Relaxed surfaces of Ti2CrRh (Fm-3m)

Miller indices refer to the conventional cell with roughly a = 6.2 Å. A slab's termination, or an adsorbate's site, needn't be the most stable one. Unless it was free, the lattice is the bulk crystal's, which may come from another functional.

A (110) slab (5 Cr, 5 Rh and 10 Ti atoms, net moment 9 μB), relaxed in r2SCAN:
20
Lattice="4.3354 0 0 0 6.1311 0 0 0 23.3707" pbc="T T F"
Cr 0 0 7.318
Ti 2.168 1.616 7.352
Ti 2.168 4.515 7.352
Rh 0 3.066 7.542
Rh 2.168 0 9.473
Cr 2.168 3.066 9.509
Ti 0 1.524 9.561
Ti 0 4.607 9.561
Cr 0 0 11.685
Ti 2.168 1.505 11.685
Rh 0 3.066 11.685
Ti 2.168 4.626 11.685
Ti 0 1.524 13.809
Ti 0 4.607 13.809
Rh 2.168 0 13.897
Cr 2.168 3.066 13.862
Rh 0 3.066 15.829
Ti 2.168 1.616 16.019
Ti 2.168 4.515 16.019
Cr 0 0 16.053

A (111) slab (6 Cr, 6 Rh and 12 Ti atoms, net moment 9.6 μB), relaxed in r2SCAN:
24
Lattice="4.3354 0 0 0 7.5091 0 0 0 25.3194" pbc="T T F"
Cr 0 0.038 7.411
Ti 0 2.639 8.408
Ti 2.168 6.124 8.44
Rh 2.168 1.237 9.134
Rh 0 5.027 9.267
Ti 0 0.037 10.033
Ti 2.168 3.718 10.026
Cr 0 2.51 10.831
Cr 2.168 6.253 10.888
Ti 2.168 1.254 11.757
Ti 0 5.006 11.813
Rh 0 0 12.66
Rh 2.168 3.755 12.66
Ti 0 2.503 13.507
Ti 2.168 6.256 13.563
Cr 2.168 1.256 14.432
Cr 0 4.999 14.489
Ti 2.168 3.791 15.293
Ti 0 7.472 15.287
Rh 0 2.482 16.052
Rh 2.168 6.272 16.186
Ti 2.168 1.386 16.879
Ti 0 4.87 16.912
Cr 0 7.471 17.908

A (100) slab (4 Cr, 4 Rh and 8 Ti atoms, net moment 5.1 μB), relaxed in r2SCAN with the first 8 atoms held:
16
Lattice="4.3354 0 0 0 4.3354 0 0 0 25.4295" pbc="T T F"
Rh 0 0 10.416
Cr 2.168 2.168 10.416
Ti 2.168 0 11.948
Ti 0 2.168 11.948
Cr 0 0 13.481
Rh 2.168 2.168 13.481
Ti 2.168 0 15.014
Ti 0 2.168 15.014
Cr 0 0 6.992
Rh 2.168 2.168 7.564
Ti 2.168 0 8.843
Ti 0 2.168 8.843
Rh 0 0 16.574
Cr 2.168 2.168 16.622
Ti 2.168 0 17.972
Ti 0 2.168 17.972

A (331) slab (16 Cr, 16 Rh and 32 Ti atoms, net moment 26.2 μB), relaxed in r2SCAN:
64
Lattice="8.6707 0 0 2.1677 9.4487 0 0 0 25.9526" pbc="T T F"
Cr 8.67 0.002 7.361
Ti 4.474 7.915 7.898
Ti 8.534 7.913 7.903
Rh 2.168 6.559 8.217
Rh 6.503 6.389 8.289
Ti 4.284 5.087 8.41
Ti 8.722 5.095 8.403
Cr 2.176 3.408 8.709
Cr 6.495 3.417 8.69
Ti 4.333 1.787 9.12
Ti 8.672 1.929 9.295
Rh 2.16 0.474 9.517
Rh 6.511 0.479 9.513
Ti 2.166 8.431 9.842
Ti 6.507 8.433 9.884
Cr 4.34 6.959 10.147
Cr 8.666 6.966 10.15
Ti 2.167 5.491 10.55
Ti 6.503 5.46 10.572
Rh 4.331 3.96 10.795
Rh 8.676 3.985 10.836
Ti 2.199 2.494 11.268
Ti 6.471 2.49 11.264
Cr 4.333 1 11.526
Cr 8.671 1.024 11.571
Ti 4.34 8.944 11.938
Ti 8.666 8.949 11.927
Rh 2.172 7.471 12.27
Rh 6.5 7.458 12.28
Ti 4.331 5.945 12.63
Ti 8.675 5.95 12.633
Cr 2.175 4.481 12.968
Cr 6.496 4.471 12.985
Ti 4.34 3.006 13.322
Ti 8.666 3.001 13.32
Rh 2.171 1.494 13.673
Rh 6.499 1.481 13.683
Ti 0.005 0.002 14.026
Ti 4.33 0.007 14.015
Cr 8.67 7.927 14.382
Cr 4.338 7.951 14.426
Ti 2.2 6.461 14.688
Ti 6.472 6.457 14.685
Rh 8.665 4.966 15.116
Rh 4.34 4.992 15.157
Ti 2.167 3.492 15.38
Ti 6.504 3.46 15.403
Cr 4.33 1.993 15.806
Cr 8.676 1.986 15.803
Ti 2.164 0.519 16.069
Ti 6.505 0.52 16.11
Rh 2.159 8.472 16.439
Rh 6.511 8.477 16.436
Ti 8.669 7.022 16.658
Ti 4.337 7.165 16.832
Cr 6.495 5.544 17.244
Cr 2.176 5.535 17.263
Ti 4.387 3.864 17.543
Ti 8.619 3.856 17.55
Rh 6.503 2.392 17.736
Rh 2.168 2.562 17.663
Ti 8.808 1.038 18.049
Ti 4.197 1.037 18.054
Cr 8.671 8.949 18.592

A (221) slab (10 Cr, 10 Rh and 20 Ti atoms, net moment 15.6 μB), relaxed in r2SCAN:
40
Lattice="4.3354 0 0 0 13.0061 0 0 0 24.9186" pbc="T T F"
Ti 2.168 4.349 7.581
Cr 2.168 9.415 7.865
Rh 0 2.904 8.069
Ti 2.168 1.563 8.362
Ti 0 7.774 8.54
Cr 0 12.9 8.758
Rh 2.168 6.457 9.003
Ti 0 5.042 9.447
Ti 2.168 11.515 9.576
Cr 2.168 3.616 9.884
Rh 0 10.1 9.865
Ti 0 2.174 10.442
Ti 2.168 8.642 10.443
Rh 2.168 0.73 10.877
Cr 0 7.245 10.899
Ti 2.168 5.768 11.473
Ti 0 12.275 11.484
Rh 0 4.326 11.947
Cr 2.168 10.852 11.94
Ti 0 9.406 12.428
Ti 2.168 2.878 12.49
Cr 0 1.432 12.978
Rh 2.168 7.957 12.971
Ti 2.168 0.008 13.434
Ti 0 6.516 13.446
Cr 2.168 5.038 14.02
Rh 0 11.554 14.042
Ti 0 3.641 14.475
Ti 2.168 10.109 14.477
Cr 0 8.668 15.035
Rh 2.168 2.184 15.053
Ti 0 0.768 15.342
Ti 2.168 7.241 15.472
Rh 0 5.826 15.916
Cr 2.168 12.39 16.161
Ti 2.168 4.51 16.379
Ti 0 10.72 16.556
Rh 2.168 9.38 16.85
Cr 0 2.869 17.054
Ti 0 7.935 17.338

A (211) slab (9 Cr, 9 Rh and 18 Ti atoms, net moment 13.6 μB), relaxed in r2SCAN:
36
Lattice="4.3354 0 0 0 10.6194 0 0 0 24.7121" pbc="T T F"
Cr 2.168 3.731 7.264
Ti 2.168 1.007 7.366
Ti 2.168 6.399 7.493
Rh 2.168 8.969 7.692
Cr 0 0.079 8.515
Ti 0 2.734 8.564
Rh 0 5.371 8.605
Ti 0 7.974 8.636
Rh 2.168 1.777 9.802
Cr 2.168 7.053 9.834
Ti 2.168 4.446 9.863
Ti 2.168 9.753 9.952
Cr 0 3.518 11.074
Ti 0 6.178 11.103
Rh 0 8.842 11.089
Ti 0 0.919 11.15
Ti 2.168 2.668 12.342
Cr 2.168 0 12.356
Rh 2.168 5.31 12.356
Ti 2.168 7.952 12.37
Rh 0 1.778 13.623
Ti 0 4.441 13.609
Cr 0 7.102 13.638
Ti 0 9.701 13.562
Ti 2.168 0.866 14.76
Ti 2.168 6.173 14.85
Cr 2.168 3.566 14.878
Rh 2.168 8.843 14.91
Ti 0 2.646 16.076
Rh 0 5.248 16.108
Ti 0 7.885 16.148
Cr 0 10.541 16.197
Rh 2.168 1.65 17.02
Ti 2.168 4.22 17.219
Ti 2.168 9.613 17.346
Cr 2.168 6.889 17.448
